Relaxed point defects in Li2Nb4O11 (C2/c)

Each is one defect in a periodic cell, named by the atoms that it adds and removes. Nearby atoms may have rearranged, and its site needn't be the most stable one. Unless it was free, the lattice is the bulk crystal's, which may come from another functional.

One O vacancy (Li12Nb24O65, charge +2), loosely relaxed in r2SCAN:
101
Lattice="-5.4842 9.2344 0.0069 -5.4842 -9.2344 0.0069 -3.6684 0 12.1717" pbc="T T T"
Nb -7.924 -4.747 0.039
Nb -8.225 1.718 0.043
Li -4.624 6.681 0.405
Li -4.514 -4.704 0.729
Li -4.318 1.543 0.682
O -6.689 6.959 1.012
O -6.473 -5.275 1.135
O -4.029 -2.711 1.144
O -3.007 0.061 1.141
O -8.387 3.358 1.147
O -8.387 -3.192 1.19
O -6.728 1.033 1.153
O -3.828 3.45 1.21
O -9.776 1.036 1.266
O -9.958 -1.616 2.3
O -4.465 1.488 2.73
O -4.57 -4.781 2.778
Nb -9.742 0.222 2.945
Nb -6.37 6.947 2.875
Nb -4.508 -2.606 2.996
O -5.259 -0.874 2.976
O -11.738 -0.16 2.975
O -6.348 2.994 3.019
Nb -4.481 3.537 3.01
O -5.015 5.415 2.988
O -7.218 -7.084 3.082
O -6.442 -3.168 3.142
Nb -8.4 -2.707 3.081
O -7.854 -0.75 3.062
Nb -2.732 0.469 3.052
Nb -6.41 0.74 3.075
Nb -8.223 3.653 3.131
O -7.583 5.394 3.141
Nb -6.445 -5.334 3.247
O -2.754 -1.52 3.296
O -8.339 1.601 3.408
O -8.257 -4.682 3.619
O -4.2 -3.002 4.912
O -8.944 -2.517 4.916
O -3.283 0.442 4.91
O -4.334 3.142 4.947
O -6.21 7.2 4.923
O -5.897 -5.445 4.997
O -9.913 0.22 4.951
O -6.168 0.962 4.963
O -8.643 3.573 5.022
Li -2.74 -1.572 5.33
Li -8.464 1.599 5.427
Li -9.073 -4.34 5.688
Nb -10.275 -1.393 6.054
Nb -4.552 1.529 6.101
Nb -9.879 4.718 6.192
Li -6.342 -1.461 6.716
Li -11.902 1.754 6.758
Li -6.519 4.68 6.808
O -5.783 -3.5 7.14
O -10.386 -3.186 7.132
O -8.552 -0.915 7.139
O -8.478 -7.177 7.165
O -4.853 -0.119 7.188
O -5.82 2.603 7.202
O -10.261 3.012 7.241
O -11.393 -0.447 7.271
O -8.409 5.218 7.257
O -6.408 -1.518 8.715
O -11.894 1.59 8.77
O -6.422 4.598 8.794
O -6.97 -5.318 8.997
O -8.273 -2.989 9.026
Nb -8.277 -0.732 9.007
Nb -8.263 -6.856 9.134
O -9.562 -5.346 9.093
Nb -10.23 -3.505 9.063
Nb -6.324 -3.529 9.063
Nb -4.665 -0.49 9.123
O -7.018 0.82 9.051
Nb -10.17 2.648 9.131
Nb -6.295 2.581 9.11
O -8.22 -9.176 9.18
O -12.351 -2.292 9.2
O -9.613 0.786 9.223
O -9.482 6.969 9.212
Nb -11.764 -0.393 9.261
O -8.242 3.15 9.262
Nb -8.196 5.425 9.357
O -10.084 -1.529 9.535
O -4.599 1.517 9.502
O -10.091 4.665 9.525
O -6.226 -3.172 10.995
O -5.212 -0.485 11.033
O -7.999 -7.047 11.052
O -10.563 -3.587 11.054
O -8.044 -0.989 11.072
O -10.714 2.719 11.064
O -6.09 2.898 11.067
O -11.651 -0.013 11.161
O -7.964 5.235 11.221
Li -10.022 -1.496 11.515
Li -4.483 1.489 11.543
Li -10.424 4.627 11.538
Nb -6.517 -1.514 12.076

One O vacancy (Li12Nb24O65), loosely relaxed in r2SCAN:
101
Lattice="-5.4842 9.2344 0.0069 -5.4842 -9.2344 0.0069 -3.6684 0 12.1717" pbc="T T T"
Nb -8.145 -4.627 0.072
Li -4.554 -4.706 0.715
Li -9.942 -1.549 0.691
Li -4.512 1.53 0.693
O -6.628 -5.182 1.139
O -3.996 -2.649 1.116
O -9.463 0.446 1.144
O -6.632 0.977 1.098
O -3.974 3.501 1.141
O -6.645 7.139 1.09
O -8.524 -3.009 1.155
O -3.061 0.068 1.153
O -8.55 3.126 1.176
O -4.569 -4.634 2.705
O -10.051 -1.564 2.685
O -4.55 1.521 2.699
Nb -6.418 0.727 2.937
Nb -4.463 -2.615 2.996
O -5.117 -0.811 3.021
Nb -9.93 0.454 3.001
Nb -4.453 3.531 3.035
O -5.101 5.346 3.023
Nb -6.425 6.865 2.955
O -6.399 9.172 3.041
O -7.684 -6.965 3.122
O -5.087 -6.957 3.066
O -6.408 -3.148 3.082
Nb -8.361 -2.625 3.104
O -7.704 -0.819 3.1
Nb -2.851 0.454 3.09
O -6.395 3.003 3.072
Nb -8.353 3.506 3.05
O -7.691 5.325 3.074
Nb -6.388 -5.431 3.154
O -2.76 -1.567 3.414
O -8.226 1.509 3.442
O -8.245 -4.632 3.454
O -6.183 -5.167 5.041
O -4.256 -3.029 4.964
O -8.856 -2.636 5.004
O -9.752 0.077 4.972
O -3.314 0.416 4.994
O -6.147 0.98 5.012
O -4.255 3.155 4.993
O -8.825 3.484 5.008
O -6.2 7.154 4.989
Li -8.27 -4.672 5.448
Li -2.79 -1.566 5.393
Li -8.309 1.462 5.407
Nb -10.172 -1.527 6.036
Nb -4.661 1.526 6.039
Nb -9.966 4.639 6.117
Li -11.885 1.606 6.502
Li -6.318 -1.502 6.805
Li -6.355 4.644 6.797
O -8.307 -7.153 7.156
O -5.802 -3.49 7.231
O -10.4 -3.123 7.24
O -8.491 -0.966 7.189
O -11.363 -0.318 7.185
O -4.844 -0.098 7.241
O -10.47 2.931 7.206
O -8.471 5.139 7.231
O -5.785 2.613 7.254
O -6.369 -1.486 8.811
O -6.392 4.592 8.769
Nb -8.192 -6.927 9.022
O -6.771 -5.504 9.088
Nb -10.179 -3.56 9.145
Nb -6.287 -3.508 9.111
O -8.206 -3.051 9.092
O -12.339 -2.26 9.13
Nb -8.281 -0.724 9.054
Nb -4.612 -0.44 9.145
Nb -11.66 -0.332 9.11
O -13.601 0.175 9.116
O -9.815 0.77 9.133
O -7.124 0.847 9.109
Nb -10.344 2.692 9.115
O -9.418 -5.31 9.158
Nb -6.385 2.602 9.156
O -8.317 3.126 9.162
Nb -8.169 5.47 9.229
O -9.414 7.035 9.201
O -10.039 -1.553 9.544
O -4.607 1.553 9.451
O -10.072 4.709 9.509
O -6.1 -3.135 11.041
O -6.098 2.976 11.049
O -8.076 -7.111 11.121
O -10.631 -3.547 11.075
O -8.012 -0.973 11.075
O -5.161 -0.404 11.05
O -11.597 -0.114 11.119
O -10.647 2.698 11.127
O -7.984 5.16 11.109
Li -4.574 1.641 11.441
Li -10.134 -1.519 11.506
Li -10.07 4.673 11.493
Nb -11.965 1.58 12.024
Nb -6.469 -1.476 12.107

One O vacancy (Li12Nb24O65, charge +1, atomic moments summing to 0.8 μB), loosely relaxed in r2SCAN:
101
Lattice="-5.4842 9.2344 0.0069 -5.4842 -9.2344 0.0069 -3.6684 0 12.1717" pbc="T T T"
Nb -8.122 -4.629 0.108
Li -4.549 -4.676 0.726
Li -9.954 -1.58 0.691
Li -4.494 1.54 0.689
O -6.608 -5.169 1.139
O -4.006 -2.644 1.117
O -3.051 0.065 1.132
O -9.465 0.436 1.129
O -6.63 0.982 1.091
O -3.972 3.511 1.138
O -6.66 7.101 1.084
O -8.519 -3.004 1.163
O -8.547 3.147 1.173
O -4.569 -4.629 2.711
O -10.053 -1.568 2.683
O -4.545 1.521 2.686
Nb -6.414 0.726 2.943
Nb -4.465 -2.612 3.011
O -5.125 -0.813 3.012
Nb -9.922 0.447 3.009
Nb -4.465 3.535 3.036
O -5.109 5.349 3.033
Nb -6.426 6.869 2.966
O -6.394 9.166 3.017
O -7.661 -6.974 3.106
O -5.07 -6.957 3.057
O -6.408 -3.148 3.106
Nb -8.358 -2.628 3.109
O -7.714 -0.811 3.093
Nb -2.844 0.461 3.082
O -6.4 3.003 3.069
Nb -8.363 3.513 3.086
O -7.697 5.329 3.104
Nb -6.381 -5.432 3.176
O -2.762 -1.561 3.411
O -8.221 1.511 3.443
O -8.246 -4.637 3.451
O -4.274 -3.021 4.978
O -8.862 -2.626 5.009
O -9.754 0.087 4.972
O -3.293 0.424 4.987
O -6.135 0.969 5.001
O -4.247 3.14 4.979
O -8.835 3.49 5.016
O -6.205 7.178 4.991
O -6.189 -5.2 5.054
Li -8.281 -4.693 5.45
Li -2.761 -1.563 5.394
Li -8.307 1.458 5.414
Nb -10.166 -1.52 6.037
Nb -4.647 1.51 6.028
Nb -9.976 4.659 6.142
Li -11.878 1.65 6.465
Li -6.305 -1.539 6.8
Li -6.397 4.663 6.754
O -8.32 -7.145 7.166
O -5.828 -3.51 7.248
O -10.431 -3.109 7.23
O -8.488 -0.981 7.211
O -11.35 -0.293 7.198
O -4.848 -0.108 7.246
O -5.767 2.615 7.233
O -10.467 2.931 7.23
O -8.48 5.143 7.23
O -6.42 4.611 8.739
O -6.376 -1.512 8.831
Nb -8.288 -6.865 9.03
O -6.784 -5.574 9.088
Nb -6.383 -3.556 9.118
Nb -10.245 -3.499 9.143
O -8.26 -3.24 9.06
O -12.254 -2.29 9.144
Nb -8.236 -0.626 9.053
Nb -4.594 -0.486 9.136
Nb -11.671 -0.407 9.111
O -13.57 0.212 9.096
O -9.817 0.801 9.125
O -7.135 0.926 9.066
Nb -10.219 2.72 9.127
O -9.608 -5.404 9.15
Nb -6.268 2.655 9.151
O -8.286 3.172 9.192
O -9.304 7.058 9.174
Nb -8.191 5.436 9.262
O -9.984 -1.535 9.53
O -4.629 1.497 9.49
O -10.088 4.74 9.511
O -6.153 -3.17 11.026
O -7.994 -0.969 11.044
O -5.139 -0.468 11.042
O -8.028 -7.134 11.069
O -10.643 -3.539 11.067
O -11.575 -0.049 11.061
O -10.678 2.677 11.075
O -6.096 2.99 11.059
O -7.984 5.193 11.118
Li -10.06 -1.451 11.507
Li -4.592 1.561 11.486
Li -10.151 4.723 11.519
Nb -6.468 -1.495 12.125
Nb -11.964 1.597 12.094

N in place of one O atom (Li12NNb24O65, charge +1), loosely relaxed in r2SCAN:
102
Lattice="-5.4842 9.2344 0.0069 -5.4842 -9.2344 0.0069 -3.6684 0 12.1717" pbc="T T T"
Nb -8.157 1.548 0.03
Nb -2.591 -1.54 0.052
Li -4.46 -4.712 0.623
Li -10.042 -1.631 0.703
Li -4.394 1.512 0.719
O -6.646 -5.138 1.038
O -3.963 -2.69 1.123
O -9.495 0.413 1.079
O -6.596 1.038 1.142
O -3.985 3.512 1.127
O -6.606 7.115 1.125
O -8.565 -3.012 1.186
O -3.027 0.044 1.161
O -8.555 3.129 1.186
O -4.544 -4.718 2.679
O -10.029 -1.532 2.724
O -4.428 1.572 2.745
Nb -6.422 -5.285 2.894
Nb -10.019 0.461 2.948
N -5.765 -7.213 2.982
O -6.371 -3.114 3.022
Nb -4.432 -2.661 2.975
O -5.007 -0.767 3.007
Nb -4.516 3.607 2.967
O -5.14 5.38 2.999
O -7.174 -7.215 3.101
Nb -8.32 -2.586 3.109
O -7.593 -0.828 3.108
Nb -2.925 0.313 3.144
Nb -6.362 0.716 3.092
O -6.395 2.981 3.061
Nb -8.269 3.572 3.103
O -7.688 5.373 3.072
O -6.462 8.985 3.089
Nb -6.388 6.906 3.21
O -8.355 1.52 3.347
O -8.249 -4.679 3.37
O -2.796 -1.613 3.514
O -4.282 -3.067 4.919
O -9.781 0.047 4.94
O -4.234 3.17 4.908
O -8.854 3.475 4.94
O -6.219 -5.163 4.977
O -8.802 -2.672 4.969
O -3.297 0.463 5.021
O -6.174 1.041 4.968
O -6.175 7.051 5.075
Li -8.27 -4.677 5.392
Li -8.378 1.52 5.367
Li -2.831 -1.731 5.524
Nb -4.723 -4.638 6.039
Nb -4.546 1.654 6.122
Nb -9.973 -1.438 6.165
Li -6.418 -1.449 6.782
Li -11.889 1.579 6.791
Li -6.373 4.731 6.767
O -8.469 5.19 7.136
O -8.482 -7.105 7.203
O -5.827 -3.506 7.187
O -10.336 -3.17 7.225
O -8.45 -0.975 7.196
O -11.293 -0.425 7.223
O -4.913 -0.045 7.19
O -5.803 2.69 7.207
O -10.367 2.971 7.207
O -6.412 -1.517 8.755
O -11.886 1.558 8.778
O -6.405 4.663 8.775
Nb -8.274 5.452 9.003
O -8.256 -9.157 9.137
O -6.961 -5.319 9.085
Nb -10.165 -3.507 9.113
Nb -6.279 -3.51 9.136
O -4.097 -2.264 9.114
Nb -11.8 -0.449 9.147
Nb -4.723 -0.411 9.091
O -6.894 0.815 9.11
Nb -10.157 2.612 9.132
Nb -6.27 2.664 9.146
O -8.221 3.151 9.12
O -6.98 6.991 9.073
Nb -8.222 -6.848 9.201
O -9.563 -5.344 9.208
O -8.231 -3.005 9.173
O -9.494 0.822 9.185
Nb -8.208 -0.715 9.26
O -10.08 -1.509 9.495
O -4.586 1.574 9.53
O -10.073 4.623 9.471
O -6.082 -3.169 11.043
O -7.975 -7.107 11.103
O -10.694 -3.456 11.066
O -8.003 -0.981 11.115
O -5.165 -0.441 11.05
O -11.567 -0.074 11.062
O -10.664 2.655 11.054
O -6.133 3.017 11.07
O -8.057 5.214 11.069
Li -10.059 -1.502 11.495
Li -4.616 1.594 11.507
Li -10.065 4.691 11.454
Nb -6.497 4.733 12.059

N in place of one O atom (Li12NNb24O65, charge +3), loosely relaxed in r2SCAN:
102
Lattice="-5.4842 9.2344 0.0069 -5.4842 -9.2344 0.0069 -3.6684 0 12.1717" pbc="T T T"
N -9.734 1.973 0.309
Li -4.913 -4.402 0.583
Li -4.621 7.471 0.564
Li -4.535 1.626 0.668
O -9.512 0.722 0.987
O -6.476 0.916 1.027
O -8.776 2.875 0.954
O -6.715 -5.161 1.12
O -8.581 -3.017 1.136
O -4.105 -2.56 1.085
O -3.069 0.128 1.124
O -6.689 7.112 1.074
O -4.024 3.557 1.171
O -4.6 -4.637 2.547
O -10.057 -1.488 2.55
O -4.58 1.569 2.736
Nb -6.422 0.696 2.944
O -6.505 3.084 2.885
O -5.041 -6.933 3.027
Nb -6.437 -5.44 3.006
Nb -8.366 -2.647 3.036
Nb -4.449 -2.633 3.002
O -7.742 -0.788 2.992
O -7.826 5.385 3.02
Nb -6.465 6.921 2.959
O -6.417 9.181 3.004
O -7.634 -6.996 3.111
O -6.419 -3.137 3.077
O -5.123 -0.8 3.065
Nb -9.944 0.427 3.126
Nb -2.888 0.483 3.065
Nb -8.49 3.51 3.125
Nb -4.592 3.597 3.071
O -5.151 5.435 3.072
O -2.792 -1.521 3.435
O -8.228 1.511 3.368
O -8.279 -4.641 3.464
O -8.879 -2.5 4.932
O -6.146 -5.253 5.002
O -4.3 -3.056 4.959
O -9.842 0.213 4.999
O -3.302 0.472 5.007
O -6.238 0.991 4.977
O -4.368 3.189 4.965
O -8.805 3.5 4.97
O -6.192 7.253 4.977
Li -2.747 -1.543 5.42
Li -8.258 1.455 5.414
Li -8.193 -5.002 5.454
Nb -4.711 1.462 5.972
Nb -4.68 -4.56 6.107
Nb -10.144 -1.601 6.084
Li -11.582 1.558 6.306
Li -6.483 -1.604 6.746
Li -6.256 4.577 6.754
O -8.244 -6.995 7.061
O -8.455 -0.936 7.139
O -5.87 -3.542 7.217
O -10.422 -3.109 7.219
O -8.503 5.141 7.194
O -11.291 -0.264 7.267
O -4.847 0.005 7.252
O -5.672 2.632 7.26
O -10.464 2.924 7.293
O -6.35 -1.531 8.738
O -6.383 4.634 8.759
O -8.172 -9.099 8.945
Nb -8.23 -6.874 8.865
Nb -8.198 -0.707 9.017
O -8.256 -3.017 9.059
O -12.341 -2.26 9.122
Nb -11.728 -0.424 9.11
O -9.538 0.811 9.146
O -6.836 0.825 9.111
Nb -10.04 2.667 9.139
O -8.168 3.123 9.125
Nb -8.221 5.481 9.073
O -9.576 -5.385 9.156
O -7.01 -5.347 9.181
Nb -10.217 -3.507 9.218
Nb -6.352 -3.542 9.185
Nb -4.665 -0.428 9.175
Nb -6.164 2.636 9.165
O -9.418 7.058 9.207
O -10.025 -1.511 9.451
O -10.065 4.685 9.456
O -11.914 1.617 9.651
O -4.427 1.571 9.693
O -6.13 -3.152 11.049
O -7.994 -0.984 11.017
O -10.585 -3.538 11.102
O -5.164 -0.441 11.075
O -6.136 2.97 11.102
O -8.009 5.194 11.053
O -11.498 -0.356 11.175
O -10.252 2.764 11.207
Li -9.984 -1.58 11.513
Li -9.999 4.736 11.487
Li -4.848 1.527 11.704
Nb -11.489 1.435 11.855
Nb -6.502 -1.464 12.138
Nb -6.518 4.601 12.171

N in place of one O atom (Li12NNb24O65, atomic moments summing to 0.7 μB), loosely relaxed in r2SCAN:
102
Lattice="-5.4842 9.2344 0.0069 -5.4842 -9.2344 0.0069 -3.6684 0 12.1717" pbc="T T T"
Nb -8.218 1.528 0.026
Li -4.544 -4.704 0.707
Li -10.019 -1.607 0.675
Li -4.536 1.504 0.705
O -6.648 -5.115 1.094
O -8.551 -3 1.144
O -3.976 -2.677 1.133
O -3.072 0.068 1.142
O -9.434 0.378 1.092
O -6.631 1.015 1.123
O -3.986 3.504 1.118
O -6.639 7.157 1.105
O -8.546 3.144 1.165
O -4.559 -4.687 2.701
O -10.038 -1.583 2.668
O -4.559 1.529 2.693
N -5.275 -7.062 2.963
Nb -6.418 -5.417 3.036
O -6.394 -3.101 3.027
Nb -4.46 -2.63 3.026
O -5.09 -0.794 3.021
Nb -9.889 0.394 3.024
Nb -4.447 3.547 3.011
O -5.123 5.344 3.013
Nb -6.397 6.908 3.043
O -7.687 -6.978 3.096
Nb -8.337 -2.626 3.065
O -7.7 -0.794 3.096
Nb -2.874 0.446 3.073
Nb -6.401 0.727 3.07
O -6.384 3.015 3.063
Nb -8.28 3.581 3.08
O -7.68 5.378 3.079
O -6.389 9.153 3.062
O -8.251 -4.624 3.424
O -2.753 -1.548 3.411
O -8.283 1.558 3.394
O -4.242 -3.008 4.941
O -6.18 -5.116 4.998
O -8.818 -2.654 4.971
O -9.712 0.056 4.978
O -3.348 0.417 4.981
O -6.188 1.016 4.99
O -4.252 3.151 4.954
O -8.82 3.514 4.961
O -6.162 7.15 4.997
Li -8.275 -4.652 5.408
Li -2.771 -1.593 5.4
Li -8.298 1.514 5.393
Nb -4.605 -4.618 6.088
Nb -10.062 -1.535 6.088
Nb -4.567 1.563 6.094
Li -6.378 -1.49 6.791
Li -11.854 1.586 6.783
Li -6.39 4.669 6.788
O -8.482 -7.154 7.2
O -5.807 -3.488 7.208
O -10.376 -3.172 7.224
O -8.469 -1.018 7.203
O -11.3 -0.428 7.21
O -4.909 -0.07 7.223
O -5.819 2.656 7.21
O -10.378 3.001 7.218
O -8.473 5.159 7.191
O -6.4 -1.523 8.775
O -11.883 1.556 8.765
O -6.4 4.633 8.773
O -8.236 -9.172 9.145
O -6.94 -5.344 9.092
Nb -10.171 -3.534 9.136
Nb -6.279 -3.526 9.126
O -8.231 -3.027 9.146
Nb -8.238 -0.725 9.133
Nb -11.771 -0.451 9.118
Nb -4.697 -0.446 9.141
O -6.944 0.81 9.105
Nb -6.29 2.626 9.121
O -8.236 3.131 9.137
Nb -8.238 5.44 9.122
O -6.952 6.975 9.09
Nb -8.23 -6.875 9.153
O -9.534 -5.354 9.177
O -9.536 0.803 9.162
Nb -10.18 2.622 9.16
O -9.543 6.965 9.173
O -10.075 -1.529 9.494
O -4.59 1.555 9.507
O -10.073 4.631 9.495
O -6.085 -3.16 11.049
O -11.55 -0.068 11.041
O -6.092 2.997 11.05
O -7.99 -7.142 11.084
O -10.669 -3.493 11.052
O -8.005 -1.011 11.081
O -5.181 -0.429 11.059
O -10.649 2.652 11.061
O -8.01 5.163 11.073
Li -10.103 -1.501 11.476
Li -4.612 1.576 11.493
Li -10.07 4.664 11.478
Nb -11.887 -4.603 12.159
Nb -6.415 -1.534 12.172

N in place of one O atom (Li12NNb24O65, charge +2, atomic moments summing to 0.7 μB), loosely relaxed in r2SCAN:
102
Lattice="-5.4842 9.2344 0.0069 -5.4842 -9.2344 0.0069 -3.6684 0 12.1717" pbc="T T T"
Nb -8.106 -4.792 0.126
Nb -8.045 1.675 0.203
Li -4.699 6.724 0.371
Li -4.657 -4.558 0.677
Li -4.438 1.535 0.682
O -6.332 0.825 0.908
O -8.425 3.516 0.897
O -2.97 0.126 1.13
O -6.64 7.044 1.057
O -6.607 -5.256 1.197
O -8.499 -3.119 1.217
O -4.003 -2.623 1.152
O -3.973 3.459 1.196
O -8.322 1.417 2.368
O -9.981 -1.459 2.533
O -4.594 -4.618 2.675
O -4.544 1.526 2.752
O -6.47 2.96 2.95
Nb -6.384 6.933 2.938
O -5.158 -0.828 2.979
Nb -6.411 0.675 2.957
Nb -8.38 3.561 2.999
O -5.094 5.408 3.006
Nb -8.356 -2.659 3.082
Nb -4.461 -2.629 3.056
O -11.814 -0.073 3.059
Nb -2.836 0.47 3.051
O -10.463 2.261 3.08
Nb -4.529 3.55 3.071
O -7.692 5.337 3.051
O -7.584 -7.029 3.21
Nb -6.371 -5.461 3.227
O -6.421 -3.116 3.159
O -7.782 -0.743 3.268
Nb -9.893 0.41 3.311
O -2.733 -1.536 3.381
O -8.254 -4.682 3.499
O -4.154 -3.053 4.948
O -6.342 1.056 4.881
O -8.693 3.406 4.895
O -8.87 -2.639 4.987
O -3.448 0.386 4.952
O -4.39 3.17 4.969
O -6.118 7.238 4.951
O -6.052 -5.224 5.059
O -9.724 0.336 5.12
Li -2.717 -1.581 5.39
Li -8.443 -4.714 5.487
Li -8.1 1.688 5.836
Nb -4.7 1.457 6.023
Nb -10.144 -1.712 6.197
Nb -9.878 4.626 6.187
Li -6.411 -1.541 6.748
Li -11.245 1.388 6.698
Li -6.405 4.588 6.86
O -8.663 -7.114 7.137
O -5.729 -3.566 7.199
O -8.479 -0.967 7.172
O -4.965 -0.071 7.209
O -5.982 2.582 7.182
O -10.143 2.938 7.224
O -8.38 5.15 7.241
O -10.417 -3.224 7.251
O -11.25 -0.483 7.297
O -6.385 -1.565 8.736
O -11.849 1.599 8.72
O -6.393 4.62 8.851
Nb -8.261 -6.892 8.971
O -8.21 -9.154 9.067
O -7.006 -5.336 9.072
Nb -6.314 -3.561 9.092
O -8.278 -3.003 9.083
Nb -8.229 -0.746 9.071
O -6.919 0.787 9.111
Nb -6.221 2.602 9.124
O -9.613 -5.397 9.15
O -12.316 -2.286 9.232
Nb -4.68 -0.479 9.157
Nb -11.742 -0.401 9.229
O -9.537 0.79 9.228
Nb -10.114 2.634 9.203
O -9.449 6.983 9.179
Nb -10.228 -3.504 9.327
O -8.198 3.142 9.253
Nb -8.204 5.425 9.326
O -10.083 4.649 9.531
O -10.053 -1.495 9.647
O -4.556 1.516 9.593
O -6.218 -3.171 11.027
O -5.174 -0.534 11.036
N -7.856 -7.146 11.099
O -7.971 -0.915 11.093
O -11.662 0.061 11.145
O -10.574 2.659 11.106
O -6.154 2.895 11.122
O -10.534 -3.681 11.167
O -7.915 5.278 11.191
Li -9.882 -0.697 11.689
Li -4.95 1.337 11.661
Li -10.864 4.474 11.803
O -8.373 -7.784 12.118
Nb -6.499 -1.548 12.135

N in place of one O atom (Li12NNb24O65, charge -1), loosely relaxed in r2SCAN:
102
Lattice="-5.4842 9.2344 0.0069 -5.4842 -9.2344 0.0069 -3.6684 0 12.1717" pbc="T T T"
Nb -8.121 -4.659 0.07
Li -9.092 -1.298 0.42
Li -4.758 -5.496 0.498
Li -4.511 1.578 0.67
O -6.652 -5.287 1.141
O -4.095 -2.486 1.129
O -3.049 0.143 1.132
O -9.421 0.528 1.079
O -6.652 0.947 1.071
O -8.467 3.093 1.122
O -6.796 7.079 1.108
O -8.429 -3.027 1.155
O -3.973 3.506 1.17
O -4.589 -4.612 2.625
O -10.066 -1.581 2.575
O -4.556 1.506 2.716
Nb -9.872 0.419 2.903
Nb -6.443 0.733 2.896
Nb -6.441 6.867 2.935
O -5.026 -6.938 2.993
Nb -4.511 -2.603 2.998
Nb -2.802 0.467 3.043
Nb -8.398 3.504 2.962
O -5.075 5.372 3.046
O -6.369 9.158 2.981
O -7.627 -6.981 3.145
O -6.445 -3.172 3.149
Nb -8.433 -2.665 3.112
O -7.817 -0.798 3.052
O -5.224 -0.835 3.066
O -6.409 3.011 3.053
Nb -4.483 3.515 3.05
O -7.702 5.319 3.073
Nb -6.367 -5.425 3.179
O -2.79 -1.543 3.401
O -8.228 1.519 3.438
O -8.252 -4.661 3.458
O -9.809 0.088 4.947
O -4.258 -3.038 4.967
O -8.902 -2.632 5.009
O -3.298 0.449 4.98
O -6.167 0.976 5.014
O -4.243 3.15 4.996
O -8.838 3.485 4.987
O -6.236 7.187 4.987
O -6.178 -5.262 5.074
Li -2.778 -1.538 5.361
Li -8.332 1.465 5.378
Li -8.293 -4.705 5.452
Nb -10.203 -1.475 6.032
Nb -4.669 1.485 6.019
Nb -9.924 4.621 6.116
Li -6.431 -7.475 6.512
Li -6.255 -1.522 6.769
Li -6.37 4.683 6.81
O -8.319 -7.15 7.246
O -5.797 -3.492 7.197
O -10.443 -3.095 7.249
O -8.531 -0.941 7.157
O -4.836 -0.081 7.238
O -5.763 2.643 7.239
O -11.375 -0.319 7.268
O -10.448 2.957 7.296
O -8.464 5.121 7.251
O -6.39 -1.483 8.743
O -6.404 4.617 8.773
Nb -8.267 -0.706 9.026
Nb -8.251 -6.902 9.111
O -6.881 -5.357 9.076
Nb -10.181 -3.533 9.141
Nb -6.279 -3.506 9.073
O -8.229 -2.997 9.065
O -9.651 0.779 9.145
O -7.027 0.842 9.052
Nb -6.336 2.616 9.131
O -9.494 -5.313 9.19
O -12.394 -2.27 9.225
Nb -4.65 -0.46 9.173
Nb -11.678 -0.396 9.184
O -13.696 0.054 9.175
Nb -10.273 2.694 9.202
O -8.26 3.142 9.237
O -9.519 6.962 9.183
Nb -8.192 5.447 9.281
O -10.053 -1.541 9.544
O -4.601 1.554 9.493
N -11.91 1.565 9.638
O -10.079 4.679 9.553
O -6.14 -3.096 11.023
O -8.04 -0.93 11.05
O -10.625 -3.555 11.083
O -5.19 -0.397 11.057
O -6.102 2.967 11.055
O -7.994 5.156 11.149
O -8.203 -6.94 11.311
O -11.601 -0.342 11.295
O -10.429 2.779 11.283
Li -9.972 -1.562 11.52
Li -4.648 1.579 11.497
Li -10.06 4.719 11.58
Nb -11.897 1.584 11.823
Nb -6.517 -1.497 12.099
